Relaxed structures: Pm-3m NiAl(110) on P4/mbm V3B2(100)

6 cells of NiAl(110) on 4 of V3B2(100), with [001] along [010]; the film is strained by −0.3% and −0.9% in the plane and +0.4% along its normal. The learned potential PET-MAD placed the film on the substrate, for up to three pairs of terminations. DFT then relaxed up to 6 Å on each side of the interface, with the rest of the substrate held and the rest of the film rigid, and the same atoms of each slab alone.

The interface (36 Al, 32 B, 36 Ni and 48 V atoms), relaxed in r2SCAN+rVV10:
152
Lattice="0 5.6981 0 -12.0101 0 0 0 0 35.84" pbc="T T F"
V -10.508 0.887 6.753
V -7.506 0.887 6.753
V -4.503 0.887 6.753
V -1.501 0.887 6.753
B -9.008 5.132 7.122
B -6.005 5.132 7.122
B -3.003 5.132 7.122
B 0 5.132 7.122
V -12.009 2.876 7.506
V -9.006 2.876 7.506
V -6.004 2.876 7.506
V -3.001 2.876 7.506
B -9.007 0.696 8.3
B -6.005 0.696 8.3
B -3.002 0.696 8.3
B 0.001 0.696 8.3
V -10.508 4.691 8.667
V -7.506 4.691 8.667
V -4.503 4.691 8.667
V -1.501 4.691 8.667
V -10.508 1.856 9.456
V -7.505 1.856 9.456
V -4.503 1.856 9.456
V -1.5 1.856 9.456
B -9.008 3.481 9.816
B -6.005 3.481 9.816
B -3.002 3.481 9.816
B 0 3.481 9.816
V -9.007 0.006 10.49
V -6.005 0.006 10.49
V -3.002 0.006 10.49
V 0 0.006 10.49
B -9.007 2.221 11.097
B -6.005 2.221 11.097
B -3.002 2.221 11.097
B 0 2.221 11.097
V -10.508 3.864 11.479
V -7.506 3.864 11.479
V -4.503 3.864 11.479
V -1.501 3.864 11.479
V -10.508 1.012 12.309
V -7.506 1.016 12.309
V -4.503 1.016 12.309
V -1.501 1.012 12.309
B -9.005 5.064 12.689
B -6.005 5.071 12.69
B -3.004 5.064 12.689
B 0 5.064 12.687
V 0 2.849 13.319
V -9.006 2.852 13.309
V -6.005 2.854 13.303
V -3.003 2.852 13.309
B -9.009 0.627 13.961
B -6.005 0.618 13.979
B -3 0.627 13.961
B 0 0.626 13.964
V -10.507 4.69 14.326
V -7.506 4.696 14.327
V -4.503 4.696 14.327
V -1.502 4.69 14.326
V -10.51 1.831 15.142
V -7.509 1.832 15.12
V -4.5 1.832 15.12
V -1.499 1.831 15.142
B -9 3.514 15.491
B -6.005 3.511 15.457
B -3.009 3.514 15.491
B 0.001 3.489 15.516
V -8.978 0.006 16.212
V -3.03 0.007 16.212
V 0 5.695 16.186
V -6.005 0.067 16.389
B -8.946 2.277 16.745
B -6.004 2.279 16.7
B -3.064 2.277 16.746
B 0.001 2.225 16.823
V -7.455 3.878 17.003
V -4.554 3.879 17.002
V -10.498 3.844 17.052
V -1.511 3.843 17.053
Ni -10.358 1.214 17.776
Ni -1.651 1.215 17.777
Ni -6.007 1.9 18.686
Al -7.894 0.186 18.765
Al -4.114 0.189 18.764
Al -8.409 2.771 19.008
Al -3.608 2.777 19.012
Ni -6.002 4.419 19
Al 0.001 5.66 18.963
Al -12.008 2.881 19.055
Ni -9.873 4.607 19.126
Ni -2.136 4.609 19.125
Al -6.003 0.202 20.908
Al -6.003 3.031 20.947
Ni -7.994 4.488 20.945
Ni -4.013 4.49 20.947
Al -9.998 0.27 21.012
Al -2.008 0.269 21.012
Ni -7.967 1.583 20.998
Ni -4.039 1.582 20.999
Ni -12.008 4.473 21.026
Ni -12.008 1.607 21.1
Al -10.025 3.063 21.053
Al -1.982 3.063 21.051
Al -7.994 0.177 23.025
Al -4.012 0.177 23.026
Ni -10.001 1.615 23.04
Ni -6.003 1.603 22.978
Ni -2.006 1.615 23.04
Al -7.994 3.047 23.012
Al -4.012 3.047 23.012
Ni -6.003 4.453 22.972
Al -12.008 0.177 23.058
Al -12.008 3.052 23.056
Ni -9.996 4.468 23.061
Ni -2.01 4.468 23.061
Al -10.006 0.192 25.06
Al -6.003 0.192 25.06
Al -2 0.192 25.06
Ni -12.008 1.616 25.068
Ni -8.004 1.616 25.068
Ni -4.001 1.616 25.068
Al -10.006 3.041 25.06
Al -6.003 3.041 25.06
Al -2 3.041 25.06
Ni -12.008 4.465 25.068
Ni -8.004 4.465 25.068
Ni -4.001 4.465 25.068
Ni -10.006 1.616 27.042
Ni -6.003 1.616 27.042
Ni -1.999 1.616 27.042
Ni -10.006 4.465 27.042
Ni -6.003 4.465 27.042
Ni -1.999 4.465 27.042
Al -12.008 0.193 27.095
Al -8.005 0.193 27.095
Al -4.001 0.193 27.095
Al -12.008 3.042 27.095
Al -8.005 3.042 27.095
Al -4.001 3.042 27.095
Ni -12.009 1.617 29.022
Ni -8.005 1.617 29.022
Ni -4.002 1.617 29.022
Ni -12.009 4.466 29.022
Ni -8.005 4.466 29.022
Ni -4.002 4.466 29.022
Al -10.007 0.193 29.17
Al -6.003 0.193 29.17
Al -2 0.193 29.17
Al -10.007 3.042 29.17
Al -6.003 3.042 29.17
Al -2 3.042 29.17

The strained slab of Pm-3m NiAl(110) alone (36 Al and 36 Ni atoms), relaxed in r2SCAN+rVV10:
72
Lattice="0 5.6981 0 -12.0101 0 0 0 0 24" pbc="T T F"
Al -12.008 0.189 6.825
Al -8.005 0.189 6.825
Al -4.002 0.189 6.825
Al -12.008 3.038 6.825
Al -8.005 3.038 6.825
Al -4.002 3.038 6.825
Ni -10.007 1.613 7.035
Ni -6.003 1.613 7.035
Ni -2 1.613 7.035
Ni -10.007 4.462 7.035
Ni -6.003 4.462 7.035
Ni -2 4.462 7.035
Al -10.007 0.188 8.942
Al -6.003 0.188 8.942
Al -2 0.188 8.942
Al -10.007 3.038 8.942
Al -6.003 3.038 8.942
Al -2 3.038 8.942
Ni -12.008 1.613 8.958
Ni -8.005 1.613 8.958
Ni -4.002 1.613 8.958
Ni -12.008 4.462 8.958
Ni -8.005 4.462 8.958
Ni -4.002 4.462 8.958
Al -12.008 0.188 10.976
Al -8.005 0.188 10.976
Al -4.001 0.188 10.976
Ni -10.006 1.613 10.969
Ni -6.003 1.613 10.969
Ni -2 1.613 10.969
Al -12.008 3.037 10.976
Al -8.005 3.037 10.976
Al -4.001 3.037 10.976
Ni -10.006 4.462 10.969
Ni -6.003 4.462 10.969
Ni -2 4.462 10.969
Al -10.006 0.189 13.005
Al -6.003 0.189 13.005
Al -2 0.189 13.005
Ni -12.008 1.613 13.013
Ni -8.005 1.613 13.013
Ni -4.001 1.613 13.013
Al -10.006 3.038 13.005
Al -6.003 3.038 13.005
Al -2 3.038 13.005
Ni -12.008 4.462 13.013
Ni -8.005 4.462 13.013
Ni -4.001 4.462 13.013
Al -12.008 0.189 15.04
Al -8.005 0.189 15.04
Al -4.001 0.189 15.04
Ni -10.006 1.613 14.987
Ni -6.003 1.613 14.987
Ni -1.999 1.613 14.987
Al -12.008 3.038 15.04
Al -8.005 3.038 15.04
Al -4.001 3.038 15.04
Ni -10.006 4.462 14.987
Ni -6.003 4.462 14.987
Ni -1.999 4.462 14.987
Ni -12.009 1.613 16.966
Ni -8.005 1.613 16.966
Ni -4.002 1.613 16.966
Ni -12.009 4.462 16.966
Ni -8.005 4.462 16.966
Ni -4.002 4.462 16.966
Al -10.007 0.19 17.115
Al -6.003 0.19 17.115
Al -2 0.19 17.115
Al -10.007 3.039 17.115
Al -6.003 3.039 17.115
Al -2 3.039 17.115

The interface (36 Al, 32 B, 36 Ni and 48 V atoms), relaxed in r2SCAN+rVV10:
152
Lattice="0 5.6981 0 -12.0101 0 0 0 0 35.84" pbc="T T F"
V -9.007 0.188 6.718
V -6.004 0.188 6.718
V -3.002 0.188 6.718
V 0.001 0.188 6.718
B -9.009 2.226 7.407
B -6.007 2.226 7.407
B -3.004 2.226 7.407
B -0.002 2.226 7.407
V -10.51 3.823 7.688
V -7.508 3.823 7.688
V -4.505 3.823 7.688
V -1.502 3.823 7.688
V -10.509 0.963 8.45
V -7.507 0.963 8.45
V -4.504 0.963 8.45
V -1.502 0.963 8.45
B -9.008 5.029 8.817
B -6.006 5.029 8.817
B -3.003 5.029 8.817
B -0.001 5.029 8.817
V -9.008 2.857 9.5
V -6.005 2.857 9.5
V -3.002 2.857 9.5
V 0 2.857 9.5
B -9.008 0.626 10.119
B -6.005 0.626 10.119
B -3.003 0.626 10.119
B 0 0.626 10.119
V -10.508 4.685 10.509
V -7.506 4.685 10.509
V -4.503 4.685 10.509
V -1.501 4.685 10.509
V -10.509 1.834 11.321
V -7.506 1.834 11.321
V -4.504 1.834 11.321
V -1.501 1.834 11.321
B -9.008 3.483 11.698
B -6.006 3.483 11.698
B -3.003 3.483 11.698
B -0.001 3.483 11.698
V -12.002 5.691 12.333
V -6.014 5.691 12.334
V -3.003 5.683 12.316
V -9.008 5.692 12.357
B -3.003 2.202 12.913
B -11.998 2.22 12.966
B -9.008 2.227 12.989
B -6.018 2.22 12.967
V -4.515 3.871 13.343
V -1.492 3.871 13.343
V -10.505 3.876 13.378
V -7.511 3.876 13.379
V -4.512 0.994 14.112
V -1.495 0.994 14.112
V -10.51 1.005 14.173
V -7.507 1.005 14.173
B -3.004 5.054 14.523
B -9.008 5.058 14.632
B -5.999 5.064 14.572
B -0.008 5.064 14.572
V -3.003 2.808 15.03
V -5.976 2.851 15.198
V -0.031 2.851 15.197
V -9.009 2.863 15.261
B -3.004 0.64 15.722
B -5.994 0.668 15.76
B -0.014 0.668 15.759
B -9.009 0.648 15.86
V -4.462 4.726 16.187
V -1.545 4.726 16.186
V -10.599 4.724 16.279
V -7.419 4.724 16.281
V -4.444 1.787 16.92
V -1.564 1.785 16.92
V -10.534 1.875 16.953
V -7.485 1.875 16.954
B -3.003 3.386 16.964
B -5.869 3.418 17.359
B -0.141 3.418 17.357
B -9.01 3.48 17.457
Ni -9.011 5.565 17.91
Al -3.007 0.474 18.815
Ni -5.136 4.802 18.844
Ni -0.88 4.799 18.844
Al -3.009 3.339 19.016
Al -10.695 3.666 18.98
Al -7.327 3.665 18.981
Al -10.969 0.553 19.114
Al -7.057 0.553 19.116
Ni -9.012 2.036 19.114
Ni -5.333 2.148 19.054
Ni -0.68 2.15 19.053
Ni -3.009 4.881 20.92
Al -9.014 0.542 21.022
Al -5.011 0.601 20.963
Al -1.007 0.601 20.961
Ni -3.01 1.992 20.973
Ni -10.969 2.062 21.045
Ni -7.058 2.062 21.046
Al -5.006 3.466 21.025
Al -1.012 3.466 21.025
Al -9.014 3.466 21.113
Ni -11.058 4.848 21.101
Ni -6.97 4.848 21.102
Al -3.01 0.596 23.026
Ni -5.014 2.018 23.047
Ni -1.006 2.018 23.047
Al -3.01 3.446 23.029
Ni -5.008 4.881 23.041
Ni -1.012 4.881 23.04
Al -11.024 0.608 23.066
Al -7.006 0.608 23.066
Ni -9.015 2.007 23.061
Al -11.023 3.442 23.094
Al -7.007 3.442 23.095
Ni -9.016 4.887 23.063
Al -9.015 0.6 25.088
Al -5.012 0.6 25.088
Al -1.009 0.6 25.088
Ni -11.017 2.024 25.096
Ni -7.014 2.024 25.096
Ni -3.01 2.024 25.096
Al -9.015 3.449 25.088
Al -5.012 3.449 25.088
Al -1.009 3.449 25.088
Ni -11.017 4.873 25.096
Ni -7.014 4.873 25.096
Ni -3.01 4.873 25.096
Al -11.017 0.6 27.123
Al -7.014 0.6 27.123
Al -3.01 0.6 27.123
Ni -9.015 2.024 27.07
Ni -5.012 2.024 27.07
Ni -1.008 2.024 27.07
Al -11.017 3.449 27.123
Al -7.014 3.449 27.123
Al -3.01 3.449 27.123
Ni -9.015 4.873 27.07
Ni -5.012 4.873 27.07
Ni -1.008 4.873 27.07
Ni -11.018 2.025 29.05
Ni -7.014 2.025 29.05
Ni -3.011 2.025 29.05
Ni -11.018 4.874 29.05
Ni -7.014 4.874 29.05
Ni -3.011 4.874 29.05
Al -9.016 0.601 29.198
Al -5.012 0.601 29.198
Al -1.009 0.601 29.198
Al -9.016 3.45 29.198
Al -5.012 3.45 29.198
Al -1.009 3.45 29.198

The interface (36 Al, 32 B, 36 Ni and 48 V atoms), relaxed in r2SCAN+rVV10:
152
Lattice="0 5.6981 0 -12.0101 0 0 0 0 35.84" pbc="T T F"
B -9.008 2.272 6.798
B -6.005 2.272 6.798
B -3.003 2.272 6.798
B 0 2.272 6.798
V -10.51 3.751 7.022
V -7.507 3.751 7.022
V -4.505 3.751 7.022
V -1.502 3.751 7.022
V -10.51 0.983 7.717
V -7.508 0.983 7.717
V -4.505 0.983 7.717
V -1.503 0.983 7.717
B -9.007 5.019 8.139
B -6.004 5.019 8.139
B -3.002 5.019 8.139
B 0.001 5.019 8.139
V -9.007 2.848 8.831
V -6.005 2.848 8.831
V -3.002 2.848 8.831
V 0.001 2.848 8.831
B -9.008 0.637 9.367
B -6.006 0.637 9.367
B -3.003 0.637 9.367
B -0.001 0.637 9.367
V -10.508 4.699 9.815
V -7.506 4.699 9.815
V -4.503 4.699 9.815
V -1.501 4.699 9.815
V -10.509 1.827 10.612
V -7.506 1.827 10.612
V -4.504 1.827 10.612
V -1.501 1.827 10.612
B -9.007 3.487 11.001
B -6.005 3.487 11.001
B -3.002 3.487 11.001
B 0 3.487 11.001
V -9.007 0.004 11.62
V -6.005 0.004 11.62
V -3.002 0.004 11.62
V 0 0.004 11.62
B -12.002 2.22 12.272
B -9.015 2.22 12.271
B -6.012 2.219 12.257
B -2.995 2.219 12.257
V -10.509 3.864 12.649
V -7.517 3.862 12.639
V -4.503 3.859 12.628
V -1.49 3.862 12.64
V -7.519 1.011 13.444
V -4.503 1.018 13.425
V -1.488 1.011 13.445
V -10.509 1.013 13.472
B -6.015 5.059 13.8
B -2.992 5.059 13.8
B -11.993 5.055 13.853
B -9.024 5.055 13.851
V -11.999 2.824 14.519
V -9.018 2.823 14.518
V -6.025 2.836 14.47
V -2.982 2.837 14.47
B -6.011 0.64 15.042
B -2.996 0.641 15.042
B -11.999 0.624 15.144
B -9.018 0.624 15.142
V -4.503 4.694 15.396
V -10.509 4.676 15.52
V -7.509 4.687 15.463
V -1.497 4.688 15.465
V -4.504 1.842 16.239
V -10.508 1.804 16.323
V -7.5 1.792 16.278
V -1.507 1.794 16.28
B -11.999 3.499 16.727
B -9.016 3.498 16.726
B -6.045 3.523 16.662
B -2.962 3.525 16.661
V -5.971 0.019 17.133
V -3.038 0.02 17.133
V -8.929 5.625 17.359
V -0.073 5.628 17.365
Ni -4.503 3.895 17.86
Al -5.849 2.075 18.624
Al -3.164 2.081 18.62
Ni -8.526 2.82 18.604
Ni -0.464 2.814 18.605
Al -10.504 4.015 18.558
Ni -7.612 0.684 19.009
Ni -1.405 0.693 19.006
Al -10.498 1.248 19.013
Al -2.375 4.347 19.078
Al -6.609 4.351 19.09
Ni -4.497 0.18 19.177
Al -8.538 4.346 20.828
Al -0.452 4.345 20.826
Ni -6.59 2.809 20.926
Ni -2.399 2.806 20.918
Ni -10.5 2.91 20.866
Al -4.494 4.214 20.915
Al -8.558 1.457 21.011
Al -0.431 1.452 21.005
Ni -6.44 0.039 21.086
Ni -2.55 0.034 21.084
Al -4.494 1.496 21.081
Ni -10.498 5.695 21.085
Al -10.5 1.451 23.003
Al -6.509 1.451 23.031
Al -2.48 1.451 23.028
Ni -8.5 2.886 22.969
Ni -4.494 2.875 23.03
Ni -0.489 2.884 22.966
Al -10.5 4.272 22.998
Al -6.502 4.265 22.98
Al -2.486 4.263 22.979
Ni -8.484 5.692 22.995
Ni -4.494 5.689 23.006
Ni -0.505 5.691 22.994
Ni -10.5 0.012 25.035
Ni -6.496 0.012 25.035
Ni -2.493 0.012 25.035
Al -8.498 1.437 25.027
Al -4.495 1.437 25.027
Al -0.491 1.437 25.027
Ni -10.5 2.861 25.035
Ni -6.496 2.861 25.035
Ni -2.493 2.861 25.035
Al -8.498 4.286 25.027
Al -4.495 4.286 25.027
Al -0.491 4.286 25.027
Ni -8.498 0.012 27.009
Ni -4.495 0.012 27.009
Ni -0.491 0.012 27.009
Ni -8.498 2.861 27.009
Ni -4.495 2.861 27.009
Ni -0.491 2.861 27.009
Al -10.5 1.438 27.062
Al -6.496 1.438 27.062
Al -2.493 1.438 27.062
Al -10.5 4.286 27.062
Al -6.496 4.286 27.062
Al -2.493 4.286 27.062
Ni -10.501 0.013 28.989
Ni -6.497 0.013 28.989
Ni -2.494 0.013 28.989
Ni -10.501 2.862 28.989
Ni -6.497 2.862 28.989
Ni -2.494 2.862 28.989
Al -8.498 1.438 29.137
Al -4.495 1.438 29.137
Al -0.492 1.438 29.137
Al -8.498 4.287 29.137
Al -4.495 4.287 29.137
Al -0.492 4.287 29.137
